Relaxed crystal structures

YCo4Al8 (I4/mmm), relaxed in r2SCAN:
{"group": "I4/mmm", "cell": {"a": 8.626, "c": 4.944}, "sites": [["Y", "2a", 0, 0, 0], ["Co", "8f", 0.25, 0.25, 0.25], ["Al", "8i", 0.3452, 0, 0], ["Al", "8j", 0.2791, 0.5, 0]]}

MnCoAl2 (P42/mmc), relaxed in r2SCAN:
{"group": "P4_2/mmc", "cell": {"a": 5.891, "c": 5.758}, "sites": [["Mn", "2a", 0, 0, 0], ["Mn", "2c", 0, 0.5, 0], ["Co", "2b", 0.5, 0.5, 0], ["Co", "2d", 0, 0.5, 0.5], ["Al", "8n", 0.2628, 0.2628, 0.25]]}

YCo2Al2B (P4/mmm), relaxed in r2SCAN:
{"group": "P4/mmm", "cell": {"a": 3.941, "c": 5.446}, "sites": [["Y", "1a", 0, 0, 0], ["B", "1b", 0, 0, 0.5], ["Co", "2e", 0, 0.5, 0.5], ["Al", "2h", 0.5, 0.5, 0.2447]]}

Mn2Co2Al4B (P4/mmm), relaxed in r2SCAN:
{"group": "P4/mmm", "cell": {"a": 3.979, "c": 6.918}, "sites": [["B", "1a", 0, 0, 0], ["Mn", "2f", 0, 0.5, 0], ["Co", "2e", 0, 0.5, 0.5], ["Al", "2g", 0, 0, 0.3014], ["Al", "2h", 0.5, 0.5, 0.2857]]}

CoAl2 (P4/mmm), relaxed in r2SCAN:
{"group": "P4/mmm", "cell": {"a": 4.087, "c": 2.627}, "sites": [["Co", "1a", 0, 0, 0], ["Al", "2e", 0, 0.5, 0.5]]}

Co2NiAl4 (P4/mmm), relaxed in r2SCAN:
{"group": "P4/mmm", "cell": {"a": 5.742, "c": 2.748}, "sites": [["Ni", "1a", 0, 0, 0], ["Co", "2f", 0, 0.5, 0], ["Al", "4k", 0.2532, 0.2532, 0.5]]}

Co2NiAl4 (I4/mmm), relaxed in r2SCAN:
{"group": "I4/mmm", "cell": {"a": 5.669, "c": 5.651}, "sites": [["Ni", "2a", 0, 0, 0], ["Co", "4c", 0, 0.5, 0], ["Al", "8f", 0.25, 0.25, 0.25]]}

Co2PdAl4 (I4/mmm), relaxed in r2SCAN:
{"group": "I4/mmm", "cell": {"a": 5.878, "c": 5.65}, "sites": [["Pd", "2a", 0, 0, 0], ["Co", "4c", 0, 0.5, 0], ["Al", "8f", 0.25, 0.25, 0.25]]}

Co2IrAl4 (I4/mmm), relaxed in r2SCAN:
{"group": "I4/mmm", "cell": {"a": 5.726, "c": 5.835}, "sites": [["Ir", "2a", 0, 0, 0], ["Co", "4c", 0, 0.5, 0], ["Al", "8f", 0.25, 0.25, 0.25]]}

Co2IrAl4 (P4/mmm), relaxed in r2SCAN:
{"group": "P4/mmm", "cell": {"a": 5.743, "c": 2.84}, "sites": [["Ir", "1a", 0, 0, 0], ["Co", "2f", 0, 0.5, 0], ["Al", "4k", 0.26, 0.26, 0.5]]}
